Relaxed point defects in Hg3BeSe4 (I-42m)

Each is one defect in a periodic cell, named by the atoms that it adds and removes. Nearby atoms may have rearranged, and its site needn't be the most stable one. Unless it was free, the lattice is the bulk crystal's, which may come from another functional.

One Se vacancy (Be6Hg18Se23, charge +2), relaxed in r2SCAN+rVV10:
47
Lattice="2.9469 -8.8408 -5.8328 2.9469 8.8408 -5.8328 8.8408 -2.9469 5.8328" pbc="T T T"
Hg 5.93 -3.011 -8.747
Se 7.178 -4.661 -7.15
Se 4.639 -1.279 -7.176
Se 10.421 -1.293 -7.075
Se 4.642 4.525 -7.095
Hg 8.795 -3.066 -5.865
Be 5.879 -5.898 -5.822
Be 5.558 -0.334 -5.477
Se 4.668 -4.522 -4.565
Se 13.011 -1.351 -4.583
Se 7.222 -1.305 -4.554
Se 4.585 1.324 -4.558
Se 4.553 7.135 -4.602
Se 7.222 -7.134 -4.548
Se 10.517 -4.577 -4.531
Se 10.474 1.277 -4.521
Se 7.155 4.565 -4.512
Hg 6.237 -9.127 -3.252
Hg 2.679 -5.551 -3.3
Hg 8.92 -5.926 -2.921
Hg 11.72 -2.931 -2.861
Hg 2.902 0.012 -2.929
Hg 8.781 0.029 -2.89
Hg 5.929 2.843 -2.86
Hg 11.811 2.919 -2.851
Hg 8.816 5.902 -2.869
Hg 5.897 -2.911 -2.845
Se 7.664 -4.172 -1.355
Se 10.141 -7.573 -1.288
Se 4.225 -1.628 -1.293
Se 10.1 -1.63 -1.282
Se 1.659 1.682 -1.302
Se 10.141 4.238 -1.292
Se 7.594 1.669 -1.233
Hg 11.765 -5.856 -0.071
Be 8.825 -8.818 -0.013
Be 2.984 -2.954 -0.019
Be 8.87 -2.92 0.049
Hg 5.923 -0.003 -0.033
Hg 11.692 0.018 -0.034
Be 8.883 2.982 0.056
Hg 6.234 -5.541 0.343
Se 10.124 -4.266 1.314
Se 7.516 -1.679 1.311
Se 10.128 1.661 1.329
Hg 8.816 -0.027 2.892
Hg 8.849 -2.912 5.707

One Se vacancy (Be6Hg18Se23, charge -2), loosely relaxed in r2SCAN+rVV10:
47
Lattice="2.9469 -8.8408 -5.8328 2.9469 8.8408 -5.8328 8.8408 -2.9469 5.8328" pbc="T T T"
Hg 5.942 0.012 -11.424
Hg 5.981 -2.777 -8.918
Hg 6.007 1.613 -7.533
Se 7.132 -4.579 -7.222
Se 4.414 -1.438 -7.152
Se 10.463 -1.221 -7.241
Se 4.831 4.537 -7.21
Hg 8.783 -2.869 -6.057
Be 5.887 -5.825 -5.818
Be 5.543 -0.081 -5.82
Be 11.795 -0.094 -5.798
Be 5.846 5.923 -5.796
Hg 2.984 -3.233 -5.748
Se 10.48 -4.517 -4.653
Se 7.11 -1.18 -4.68
Se 7.203 -7.194 -4.622
Se 10.509 1.305 -4.588
Se 7.233 4.53 -4.619
Se 4.43 1.291 -4.505
Se 4.5 -4.87 -4.374
Se 13.229 -1.138 -4.438
Se 4.86 7.378 -4.38
Hg 5.854 -3.023 -3.135
Hg 11.827 -2.859 -3.062
Hg 8.83 -5.811 -3.026
Hg 8.845 0.027 -3.011
Hg 5.887 2.904 -2.967
Hg 2.795 -0.066 -2.861
Hg 11.855 2.808 -2.865
Hg 8.841 5.848 -2.935
Hg 5.995 -7.857 -2.236
Se 7.638 -4.075 -1.406
Se 10.033 -7.564 -1.35
Se 4.254 -1.705 -1.347
Se 10.176 -1.595 -1.337
Se 1.631 1.692 -1.282
Se 7.564 1.666 -1.316
Se 10.228 4.273 -1.285
Hg 5.784 -5.909 -0.376
Hg 11.813 0.171 -0.19
Hg 5.873 -0.042 -0.086
Be 8.913 -2.9 -0.013
Be 8.87 3.01 -0.028
Se 10.129 -4.314 1.243
Se 7.57 -1.648 1.272
Se 10.126 1.708 1.281
Hg 8.832 0.028 2.919

One Se vacancy (Be6Hg18Se23, charge -1, atomic moments summing to 0.7 μB), relaxed in r2SCAN+rVV10:
47
Lattice="2.9469 -8.8408 -5.8328 2.9469 8.8408 -5.8328 8.8408 -2.9469 5.8328" pbc="T T T"
Hg 5.943 0.041 -11.432
Hg 5.99 -2.792 -8.922
Hg 6.198 1.822 -7.508
Se 7.127 -4.58 -7.217
Se 4.482 -1.357 -7.181
Se 10.464 -1.221 -7.24
Se 4.794 4.482 -7.235
Hg 8.789 -2.895 -6.055
Be 5.88 -5.818 -5.811
Hg 3.008 -3.163 -5.753
Be 5.572 -0.114 -5.754
Be 11.812 -0.091 -5.817
Be 5.845 5.884 -5.828
Se 7.131 -1.203 -4.66
Se 7.237 4.498 -4.659
Se 7.178 -7.177 -4.576
Se 10.495 -4.5 -4.643
Se 4.462 1.329 -4.564
Se 10.482 1.252 -4.567
Se 4.475 -4.855 -4.393
Se 13.25 -1.103 -4.422
Se 4.849 7.353 -4.421
Hg 5.8 -3.01 -3.14
Hg 11.83 -2.812 -3.067
Hg 8.891 -5.836 -3.034
Hg 5.89 2.923 -2.966
Hg 8.825 5.819 -2.969
Hg 2.822 -0.04 -2.897
Hg 8.784 0.012 -2.936
Hg 11.829 2.841 -2.884
Hg 5.894 -8.028 -2.327
Se 7.609 -4.108 -1.435
Se 4.234 -1.702 -1.355
Se 10.056 -7.548 -1.334
Se 10.146 -1.626 -1.329
Se 1.652 1.685 -1.292
Se 7.523 1.674 -1.283
Se 10.219 4.28 -1.29
Hg 5.975 -5.95 -0.296
Hg 11.725 0.198 -0.171
Hg 5.836 -0.052 -0.052
Be 8.873 -2.928 -0.009
Be 8.862 3.014 -0.028
Se 10.127 -4.312 1.24
Se 7.551 -1.656 1.272
Se 10.094 1.715 1.307
Hg 8.817 -0.004 2.935

One Se vacancy (Be6Hg18Se23, charge -3, atomic moments summing to 0.7 μB), relaxed in r2SCAN+rVV10:
47
Lattice="2.9469 -8.8408 -5.8328 2.9469 8.8408 -5.8328 8.8408 -2.9469 5.8328" pbc="T T T"
Hg 5.929 0.036 -11.405
Hg 5.985 -2.777 -8.925
Hg 6.001 1.641 -7.475
Se 7.113 -4.567 -7.218
Se 10.469 -1.214 -7.223
Se 4.854 4.557 -7.228
Se 4.423 -1.433 -7.144
Hg 8.795 -2.865 -6.024
Be 5.894 -5.83 -5.837
Be 5.532 -0.071 -5.804
Be 11.802 -0.102 -5.796
Be 5.832 5.936 -5.792
Hg 2.994 -3.241 -5.74
Se 7.212 -7.208 -4.663
Se 7.082 -1.179 -4.661
Se 10.495 -4.546 -4.649
Se 10.524 1.311 -4.612
Se 7.188 4.601 -4.566
Se 4.426 1.284 -4.47
Se 4.518 -4.887 -4.377
Se 13.227 -1.117 -4.417
Se 4.842 7.386 -4.404
Hg 5.852 -3.039 -3.111
Hg 11.825 -2.867 -3.064
Hg 8.81 -5.841 -3.039
Hg 8.87 0.022 -3.043
Hg 5.886 2.938 -2.952
Hg 11.845 2.784 -2.866
Hg 8.832 5.879 -2.908
Hg 2.797 -0.092 -2.848
Hg 5.894 -7.911 -2.292
Se 7.653 -4.096 -1.412
Se 7.611 1.689 -1.354
Se 10.045 -7.573 -1.349
Se 4.265 -1.71 -1.336
Se 10.18 -1.597 -1.344
Se 1.628 1.689 -1.29
Se 10.245 4.273 -1.291
Hg 5.691 -5.919 -0.383
Hg 11.844 0.165 -0.181
Hg 5.913 -0.022 -0.084
Be 8.887 3.012 -0.053
Be 8.928 -2.912 -0.035
Se 10.129 -4.32 1.239
Se 7.591 -1.671 1.258
Se 10.131 1.711 1.27
Hg 8.836 0.029 2.899

One Be vacancy (Be5Hg18Se24, charge -2), relaxed in r2SCAN+rVV10:
47
Lattice="2.9469 -8.8408 -5.8328 2.9469 8.8408 -5.8328 8.8408 -2.9469 5.8328" pbc="T T T"
Hg 5.77 -2.884 -8.711
Hg 8.771 0.099 -8.69
Se 7.177 -4.562 -7.111
Se 10.499 -1.278 -7.126
Se 4.635 4.594 -7.121
Se 4.667 -1.23 -7.042
Se 7.124 1.245 -7.048
Be 5.897 -5.852 -5.811
Hg 14.698 -2.959 -5.771
Be 11.781 -0.004 -5.787
Hg 8.797 -2.877 -5.712
Hg 3.023 2.926 -5.696
Se 7.191 -7.206 -4.571
Se 4.596 -4.55 -4.563
Se 10.496 -4.606 -4.565
Se 7.138 -1.232 -4.597
Se 4.662 1.237 -4.608
Se 13.064 -1.284 -4.478
Se 10.47 1.295 -4.547
Se 7.172 4.577 -4.541
Se 4.608 7.183 -4.503
Hg 8.823 -5.903 -2.955
Hg 6.012 -2.902 -2.967
Hg 8.836 -0.153 -2.961
Hg 2.995 0.119 -2.976
Hg 3.092 -5.935 -2.9
Hg 5.742 2.905 -2.945
Hg 11.81 2.879 -2.916
Hg 8.782 5.884 -2.929
Hg 11.83 -3.065 -2.848
Se 7.577 1.671 -1.366
Se 10.114 -7.561 -1.294
Se 7.593 -4.235 -1.275
Se 4.228 -1.664 -1.334
Se 10.174 -1.66 -1.251
Se 1.645 1.649 -1.252
Se 10.136 4.231 -1.311
Hg 5.85 -5.911 -0.193
Hg 11.792 -5.83 -0.191
Hg 5.913 0.004 -0.132
Be 2.961 -2.928 0.023
Be 8.835 2.941 -0.018
Be 8.885 -2.937 0.052
Se 10.144 -4.251 1.328
Se 7.533 -1.656 1.293
Se 10.111 1.644 1.283
Hg 8.844 -0.035 2.93

One interstitial Se atom (Be6Hg18Se25, charge -2), relaxed in r2SCAN+rVV10:
49
Lattice="2.9469 -8.8408 -5.8328 2.9469 8.8408 -5.8328 8.8408 -2.9469 5.8328" pbc="T T T"
Hg 6.036 -3.003 -8.816
Hg 5.934 3.034 -8.614
Hg 8.79 0.065 -8.491
Se 4.711 -1.244 -7.159
Se 10.652 -1.204 -7.138
Se 7.234 -4.499 -6.956
Se 4.563 4.653 -7.05
Se 7.157 1.374 -6.934
Hg 3.209 -8.633 -5.876
Be 5.787 -5.772 -5.759
Hg 8.992 -2.756 -5.778
Be 5.88 5.952 -5.775
Be 5.873 0.02 -5.737
Hg 8.843 2.979 -5.478
Se 6.79 -7.221 -4.55
Se 4.52 -4.492 -4.519
Se 10.542 -4.455 -4.492
Se 13.226 -1.174 -4.51
Se 10.538 1.169 -4.463
Se 4.577 1.323 -4.479
Se 7.037 4.651 -4.471
Se 4.701 7.296 -4.466
Se 7.194 -1.266 -4.448
Hg 8.711 -6.048 -3.15
Hg 11.916 -2.844 -2.958
Hg 2.767 0.068 -3.016
Hg 6.101 -3.135 -2.9
Hg 11.625 2.955 -2.836
Hg 8.849 5.673 -2.796
Hg 8.662 -0.087 -2.554
Hg 5.752 2.798 -2.618
Se 8.253 2.406 -2.153
Se 4.072 -1.82 -1.549
Se 10.189 -7.538 -1.354
Se 1.69 1.877 -1.44
Se 7.608 -4.465 -1.283
Se 10.159 -1.738 -1.22
Se 10.364 4.414 -1.051
Hg 5.579 -0.187 -0.423
Hg 11.837 -5.856 -0.19
Be 8.891 -3.162 0.023
Be 8.606 2.751 0.024
Be 8.983 -8.715 0.05
Hg 11.73 0.054 0.057
Se 7.178 1.243 0.783
Se 7.463 -2.098 1.204
Se 10.166 -4.414 1.288
Se 10.172 1.674 1.392
Hg 8.578 -0.287 2.717

One interstitial Se atom (Be6Hg18Se25, charge -1, atomic moments summing to 0.7 μB), loosely relaxed in r2SCAN+rVV10:
49
Lattice="2.9469 -8.8408 -5.8328 2.9469 8.8408 -5.8328 8.8408 -2.9469 5.8328" pbc="T T T"
Hg 5.98 -2.78 -8.85
Hg 8.844 0.005 -8.588
Hg 5.854 2.94 -8.597
Se 4.631 -1.206 -7.176
Se 10.69 -1.237 -7.191
Se 4.51 4.624 -7.085
Se 7.163 -4.425 -7.045
Se 7.207 1.332 -7.007
Hg 9.083 -2.878 -5.945
Hg 3.075 -2.885 -5.84
Be 5.905 0.024 -5.796
Be 5.867 5.871 -5.807
Be 5.912 -5.701 -5.669
Hg 8.793 2.901 -5.428
Se 7.219 -1.338 -4.579
Se 13.223 -1.22 -4.6
Se 4.639 1.399 -4.563
Se 4.697 7.303 -4.574
Se 10.425 -4.694 -4.516
Se 4.526 -4.55 -4.454
Se 6.972 -7.051 -4.41
Se 10.5 1.166 -4.438
Se 7.083 4.648 -4.443
Hg 2.764 0.135 -3.275
Hg 11.908 -2.966 -3.174
Hg 8.655 -5.804 -2.854
Hg 6.064 -3.033 -2.918
Hg 11.538 2.972 -2.825
Hg 8.518 -0.128 -2.648
Hg 5.71 2.81 -2.581
Se 8.166 2.313 -1.94
Se 3.904 -1.858 -1.66
Se 10.159 -1.768 -1.412
Se 10.135 -7.415 -1.259
Se 1.98 1.761 -1.283
Se 10.222 4.452 -1.171
Se 7.452 -4.236 -1.1
Hg 5.391 -0.308 -0.437
Hg 0.209 0.161 -0.315
Hg 11.648 -0.028 -0.124
Be 8.932 -8.732 0.049
Be 8.937 -3.003 -0.012
Be 8.26 2.289 0.233
Se 7.044 0.693 1.062
Se 10.094 -4.408 1.245
Se 10.191 1.69 1.299
Se 8.117 -1.852 1.627
Hg 6.03 -2.996 2.738
Hg 9.121 0.276 3.258

One interstitial Hg atom (Be6Hg19Se24, charge +2), loosely relaxed in r2SCAN+rVV10:
49
Lattice="2.9469 -8.8408 -5.8328 2.9469 8.8408 -5.8328 8.8408 -2.9469 5.8328" pbc="T T T"
Hg 5.897 -2.953 -8.745
Hg 8.653 -0.061 -8.557
Se 4.672 -1.226 -7.147
Se 10.568 -1.179 -7.135
Se 7.124 1.394 -7.07
Se 4.555 4.568 -7.067
Se 7.209 -4.515 -7.028
Hg 3.044 -2.866 -5.898
Hg 8.893 -2.806 -5.872
Hg 3.06 -8.708 -5.798
Be 5.898 0.065 -5.793
Be 5.867 5.825 -5.79
Be 5.893 -5.772 -5.733
Se 10.546 -4.521 -4.617
Se 10.612 1.376 -4.601
Se 4.588 -4.498 -4.5
Se 13.13 -1.255 -4.521
Se 7.222 -1.204 -4.528
Se 4.546 1.269 -4.525
Se 7.147 4.51 -4.528
Se 4.632 7.184 -4.52
Se 7.069 -6.939 -4.223
Hg 9.064 -0.03 -3.08
Hg 6.261 -3.088 -3.029
Hg 11.858 -2.952 -2.95
Hg 2.946 -0.138 -2.999
Hg 9.202 -5.884 -2.882
Hg 2.924 -5.798 -2.925
Hg 5.627 2.973 -2.917
Hg 11.776 2.948 -2.831
Hg 8.577 5.759 -2.8
Se 7.796 1.942 -1.554
Se 4.234 -1.936 -1.421
Se 10.299 -7.587 -1.286
Se 7.681 -4.318 -1.276
Se 10.141 -1.694 -1.323
Se 1.869 1.641 -1.258
Se 10.256 4.398 -1.265
Be 8.959 -8.786 0.022
Hg 5.929 -5.875 -0.04
Be 8.937 -3.006 0.031
Hg 7.424 0.048 -0.048
Hg 11.73 -0.025 -0.027
Be 8.988 3.082 -0.009
Hg 4.488 -0.02 0.128
Se 10.15 -4.35 1.275
Se 10.14 1.679 1.306
Se 7.661 -1.882 1.477
Hg 9.015 -0.073 3.009

One interstitial Hg atom (Be6Hg19Se24, charge +1, atomic moments summing to 0.6 μB), loosely relaxed in r2SCAN+rVV10:
49
Lattice="2.9469 -8.8408 -5.8328 2.9469 8.8408 -5.8328 8.8408 -2.9469 5.8328" pbc="T T T"
Hg 5.941 -2.961 -8.728
Hg 8.663 -0.141 -8.535
Se 4.687 -1.249 -7.125
Se 10.594 -1.232 -7.136
Se 7.136 1.356 -7.057
Se 4.528 4.508 -7.064
Se 7.238 -4.548 -7.028
Hg 3.065 -8.676 -5.864
Hg 3.023 -2.878 -5.854
Hg 8.903 -2.835 -5.867
Be 5.895 0.054 -5.768
Be 5.821 5.799 -5.796
Be 5.884 -5.745 -5.716
Se 10.559 -4.54 -4.604
Se 10.587 1.353 -4.612
Se 4.586 -4.469 -4.498
Se 7.208 -1.248 -4.519
Se 13.13 -1.247 -4.531
Se 4.585 1.303 -4.498
Se 7.137 4.543 -4.527
Se 4.61 7.191 -4.543
Se 6.901 -6.92 -4.157
Hg 9.074 -0.11 -3.08
Hg 9.062 -5.927 -2.982
Hg 2.91 -0.054 -3.029
Hg 2.965 -5.825 -2.928
Hg 6.132 -2.996 -2.891
Hg 11.903 -2.973 -2.949
Hg 8.714 5.843 -2.944
Hg 5.783 2.905 -2.826
Hg 11.762 2.912 -2.824
Se 7.992 1.989 -1.636
Se 4.047 -1.955 -1.49
Se 10.247 -7.546 -1.31
Se 7.667 -4.304 -1.278
Se 10.163 -1.738 -1.313
Se 1.868 1.695 -1.26
Se 10.278 4.432 -1.273
Hg 7.279 0.115 -0.052
Be 8.952 -8.78 0.005
Hg 5.906 -5.853 -0.037
Be 8.948 -3.042 0.03
Hg 11.701 -0.046 -0.012
Be 9.028 3.115 -0.008
Hg 4.579 -0.013 0.114
Se 10.147 -4.366 1.289
Se 10.157 1.703 1.313
Se 7.811 -1.883 1.512
Hg 9.002 0.001 3.025

One interstitial Be atom (Be7Hg18Se24, charge +2), relaxed in r2SCAN+rVV10:
49
Lattice="2.9469 -8.8408 -5.8328 2.9469 8.8408 -5.8328 8.8408 -2.9469 5.8328" pbc="T T T"
Hg 8.703 -0.054 -8.788
Hg 6.027 -2.953 -8.623
Se 10.49 -1.191 -7.154
Se 4.67 4.653 -7.18
Se 7.273 -4.663 -7.08
Se 4.58 -1.32 -7.106
Se 7.173 1.304 -7.115
Hg 8.913 -2.887 -5.864
Hg 3.247 2.901 -5.914
Be 5.897 -5.88 -5.787
Be 5.919 -0.009 -5.837
Be 5.906 5.891 -5.781
Se 10.494 -4.603 -4.555
Se 4.603 -4.546 -4.582
Se 7.144 -1.37 -4.578
Se 7.253 4.579 -4.568
Se 4.517 7.145 -4.578
Se 13.089 -1.218 -4.528
Se 4.616 1.178 -4.488
Se 10.527 1.345 -4.55
Se 7.114 -7.134 -4.427
Hg 8.815 -0.003 -3.16
Hg 11.995 -3.06 -3.065
Hg 5.797 3.004 -3.054
Hg 3.032 -5.869 -2.946
Hg 8.855 -5.84 -2.926
Hg 5.912 -3.015 -2.886
Hg 2.872 -0.078 -2.906
Hg 11.767 2.975 -2.889
Hg 8.666 5.819 -2.777
Se 10.1 -7.502 -1.285
Se 7.6 -4.19 -1.28
Se 4.212 -1.709 -1.313
Se 1.717 1.625 -1.254
Se 10.132 4.238 -1.272
Se 10.105 -1.514 -1.246
Se 7.598 1.521 -1.219
Hg 5.96 -5.911 -0.122
Hg 11.735 -11.722 -0.034
Be 8.848 -8.794 0.018
Hg 11.716 -5.879 0.031
Be 8.843 -2.865 0.041
Be 8.847 -0.018 -0.01
Hg 5.582 0.076 -0.025
Be 8.865 2.923 0.039
Se 7.55 -1.491 1.236
Se 10.124 1.503 1.234
Se 10.081 -4.215 1.294
Hg 8.835 -0.029 3.129

Se in place of one Be atom (Be5Hg18Se25, charge +2), relaxed in r2SCAN+rVV10:
48
Lattice="2.9469 -8.8408 -5.8328 2.9469 8.8408 -5.8328 8.8408 -2.9469 5.8328" pbc="T T T"
Hg 5.988 -3.041 -8.895
Se 4.495 -1.429 -7.29
Se 7.354 1.503 -7.333
Se 7.143 -4.583 -7.114
Se 10.511 -1.308 -7.126
Se 4.623 4.629 -7.128
Hg 8.933 -3.044 -5.955
Be 5.905 -5.898 -5.805
Se 5.935 0.034 -5.784
Be 11.778 0.005 -5.822
Be 5.908 5.9 -5.796
Se 7.202 -7.191 -4.572
Se 4.621 -4.572 -4.569
Se 13.061 -1.317 -4.582
Se 4.593 7.208 -4.586
Se 10.488 -4.646 -4.537
Se 10.5 1.286 -4.532
Se 7.187 4.597 -4.528
Se 4.433 1.479 -4.357
Se 7.308 -1.536 -4.323
Hg 2.821 -5.781 -3.061
Hg 6.004 -8.937 -3.002
Hg 11.678 -2.885 -3.012
Hg 8.827 -5.941 -2.947
Hg 8.915 0.037 -2.866
Hg 11.759 2.954 -2.896
Hg 2.828 -0.085 -2.819
Hg 5.982 3.035 -2.789
Hg 5.76 -3.134 -2.718
Se 10.093 -7.585 -1.318
Se 7.653 -4.236 -1.297
Se 10.172 -1.663 -1.26
Se 1.648 1.689 -1.275
Se 7.587 1.651 -1.273
Se 10.121 4.241 -1.293
Se 4.239 -1.641 -1.241
Hg 11.685 0.155 -0.139
Hg 11.678 -5.973 0.04
Be 8.867 -2.924 0.039
Hg 5.93 0.012 -0.016
Be 8.865 2.961 0.028
Hg 6.01 -5.784 0.1
Se 10.131 -4.254 1.304
Se 7.547 -1.658 1.279
Se 10.073 1.643 1.33
Hg 5.92 -2.947 2.89
Hg 8.801 -0.05 2.933
Hg 8.824 -2.938 5.742

Se in place of one Be atom (Be5Hg18Se25, charge +1, atomic moments summing to 0.7 μB), relaxed in r2SCAN+rVV10:
48
Lattice="2.9469 -8.8408 -5.8328 2.9469 8.8408 -5.8328 8.8408 -2.9469 5.8328" pbc="T T T"
Hg 5.824 -2.898 -8.784
Se 7.428 1.591 -7.43
Se 7.098 -4.572 -7.121
Se 4.573 -1.344 -7.091
Se 10.476 -1.33 -7.119
Se 4.618 4.631 -7.132
Hg 8.929 -3.115 -5.941
Be 5.901 -5.909 -5.802
Be 11.733 -0.018 -5.799
Be 5.916 5.889 -5.796
Se 6.34 0.428 -5.515
Se 7.202 -7.224 -4.591
Se 4.568 -4.605 -4.599
Se 12.982 -1.367 -4.552
Se 4.555 7.154 -4.576
Se 10.5 -4.673 -4.528
Se 10.467 1.284 -4.525
Se 7.194 4.58 -4.531
Se 7.36 -1.612 -4.34
Se 4.363 1.531 -4.347
Hg 2.736 -5.771 -3.112
Hg 5.995 -9 -3.039
Hg 8.793 -5.95 -2.949
Hg 11.785 -3.062 -2.887
Hg 2.83 -0.12 -2.871
Hg 8.917 -0.072 -2.876
Hg 11.749 2.957 -2.906
Hg 5.712 -3.138 -2.794
Hg 5.905 3.048 -2.8
Se 10.049 -7.63 -1.322
Se 7.668 -4.176 -1.336
Se 1.654 1.651 -1.277
Se 7.601 1.66 -1.348
Se 10.112 4.235 -1.285
Se 10.215 -1.675 -1.247
Se 4.241 -1.643 -1.247
Hg 11.694 -5.954 -0.158
Hg 5.966 0.032 -0.074
Hg 11.67 0.174 -0.11
Hg 6.061 -5.741 0.034
Be 8.894 -2.909 0.045
Be 8.842 2.934 0.013
Se 10.12 -4.293 1.278
Se 7.545 -1.655 1.271
Se 10.061 1.655 1.336
Hg 5.911 -2.944 2.891
Hg 8.819 -0.064 2.937
Hg 8.812 -2.929 5.777

Hg in place of one Se atom (Be6Hg19Se23, charge +2), relaxed in r2SCAN+rVV10:
48
Lattice="2.9469 -8.8408 -5.8328 2.9469 8.8408 -5.8328 8.8408 -2.9469 5.8328" pbc="T T T"
Hg 5.936 -2.992 -8.766
Se 7.183 -4.658 -7.168
Se 4.62 -1.304 -7.155
Hg 7.253 1.369 -7.195
Se 10.417 -1.309 -7.087
Se 4.633 4.537 -7.111
Be 5.892 -5.89 -5.836
Hg 8.792 -3.079 -5.839
Be 11.769 0.003 -5.844
Be 5.602 -0.284 -5.537
Se 7.235 -7.123 -4.567
Se 4.68 -4.527 -4.563
Se 7.217 -1.292 -4.557
Se 13.025 -1.345 -4.553
Se 4.573 1.309 -4.552
Se 4.58 7.167 -4.581
Se 10.531 -4.58 -4.529
Se 10.474 1.253 -4.518
Se 7.154 4.564 -4.523
Hg 6.168 -8.997 -3.174
Hg 2.795 -5.654 -3.213
Hg 8.944 -5.932 -2.936
Hg 2.862 0.003 -2.917
Hg 8.779 0.009 -2.871
Hg 5.927 2.838 -2.881
Hg 11.806 2.915 -2.88
Hg 8.807 5.893 -2.878
Hg 5.888 -2.896 -2.842
Hg 11.719 -2.938 -2.846
Se 7.635 -4.202 -1.372
Se 10.13 -7.589 -1.293
Se 4.218 -1.615 -1.291
Se 10.104 -1.631 -1.268
Se 1.65 1.697 -1.307
Se 10.15 4.24 -1.306
Se 7.58 1.669 -1.233
Hg 11.74 -5.9 -0.026
Be 2.982 -2.955 -0.018
Be 8.843 -2.938 0.029
Hg 5.927 -0.017 -0.009
Hg 11.696 0.039 -0.003
Be 8.882 2.986 0.039
Hg 6.173 -5.626 0.279
Se 10.112 -4.267 1.297
Se 7.514 -1.692 1.311
Se 10.116 1.675 1.331
Hg 8.806 -0.021 2.87
Hg 8.846 -2.91 5.728

Hg in place of one Se atom (Be6Hg19Se23, charge -2), relaxed in r2SCAN+rVV10:
48
Lattice="2.9469 -8.8408 -5.8328 2.9469 8.8408 -5.8328 8.8408 -2.9469 5.8328" pbc="T T T"
Hg 6.168 2.427 -8.924
Hg 5.948 -2.873 -8.737
Se 10.218 -1.006 -7.308
Se 7.247 -4.593 -7.221
Se 4.914 4.38 -7.2
Se 4.543 -1.254 -7.112
Hg 7.027 1.387 -6.231
Hg 8.811 -2.815 -5.995
Be 11.676 -0.037 -5.885
Hg 3.09 3.034 -5.885
Be 5.973 -5.784 -5.844
Be 5.963 5.774 -5.745
Be 5.545 -0.143 -5.453
Se 7.268 -7.165 -4.671
Se 10.549 -4.483 -4.676
Se 12.972 -1.378 -4.687
Se 4.608 -4.536 -4.585
Se 7.359 4.518 -4.614
Se 10.547 1.248 -4.513
Se 4.685 7.148 -4.548
Se 7.051 -1.425 -4.426
Se 4.315 1.214 -4.236
Hg 8.974 -5.918 -3.123
Hg 5.989 2.93 -3.084
Hg 5.319 -8.163 -3.039
Hg 8.803 -0.027 -3.041
Hg 11.703 -2.85 -2.88
Hg 11.918 2.689 -2.812
Hg 8.575 6.002 -2.824
Hg 5.841 -3.138 -2.734
Hg 2.673 -0.055 -2.583
Se 7.98 -4.024 -1.462
Se 10.125 4.191 -1.466
Se 10.073 -7.57 -1.351
Se 7.582 1.652 -1.331
Se 4.249 -1.703 -1.199
Se 10.187 -1.513 -1.197
Se 1.523 1.743 -1.095
Hg 6.31 -5.991 -0.784
Hg 11.717 -5.902 -0.095
Be 8.892 2.986 -0.059
Hg 6.009 -0.057 -0.038
Be 8.975 -2.871 0.131
Hg 11.685 5.67 0.105
Se 10.173 1.724 1.283
Se 10.136 -4.3 1.395
Se 7.564 -1.692 1.391
Hg 8.918 0.023 2.892

Hg in place of one Se atom (Be6Hg19Se23, charge -1, atomic moments summing to 0.6 μB), loosely relaxed in r2SCAN+rVV10:
48
Lattice="2.9469 -8.8408 -5.8328 2.9469 8.8408 -5.8328 8.8408 -2.9469 5.8328" pbc="T T T"
Hg 5.938 -2.901 -8.784
Se 10.244 -1.01 -7.301
Se 7.24 -4.597 -7.232
Se 4.912 4.344 -7.241
Se 4.592 -1.25 -7.139
Hg 7.088 1.415 -6.23
Hg 8.855 -2.868 -6.02
Be 5.97 -5.794 -5.874
Be 11.716 -0.02 -5.909
Hg 3.04 3.029 -5.929
Hg 14.648 -3.066 -5.762
Be 5.909 5.802 -5.827
Be 5.596 -0.218 -5.466
Se 7.222 -7.163 -4.651
Se 10.541 -4.509 -4.651
Se 4.611 -4.527 -4.637
Se 13.028 -1.305 -4.638
Se 4.643 7.158 -4.599
Se 7.109 -1.439 -4.457
Se 7.257 4.623 -4.534
Se 10.59 1.186 -4.442
Se 4.379 1.209 -4.35
Hg 3.402 -6.433 -3.115
Hg 8.922 -5.918 -3.105
Hg 5.357 -8.32 -2.989
Hg 8.779 -0.051 -2.958
Hg 5.972 2.896 -3.041
Hg 11.749 -2.859 -2.919
Hg 5.797 -3.096 -2.797
Hg 11.93 2.746 -2.769
Hg 8.68 6.039 -2.827
Hg 2.706 -0.041 -2.713
Se 10.081 -7.558 -1.363
Se 7.795 -4.131 -1.411
Se 10.128 4.216 -1.446
Se 4.219 -1.687 -1.254
Se 7.572 1.652 -1.314
Se 10.165 -1.595 -1.231
Se 1.567 1.734 -1.181
Hg 11.722 -5.876 -0.1
Hg 6.272 -5.806 -0.083
Be 8.887 2.991 -0.061
Hg 5.927 -0.03 -0.025
Be 8.913 -2.908 0.076
Se 10.16 1.695 1.248
Se 7.544 -1.673 1.331
Se 10.098 -4.309 1.351
Hg 8.893 0.017 2.874
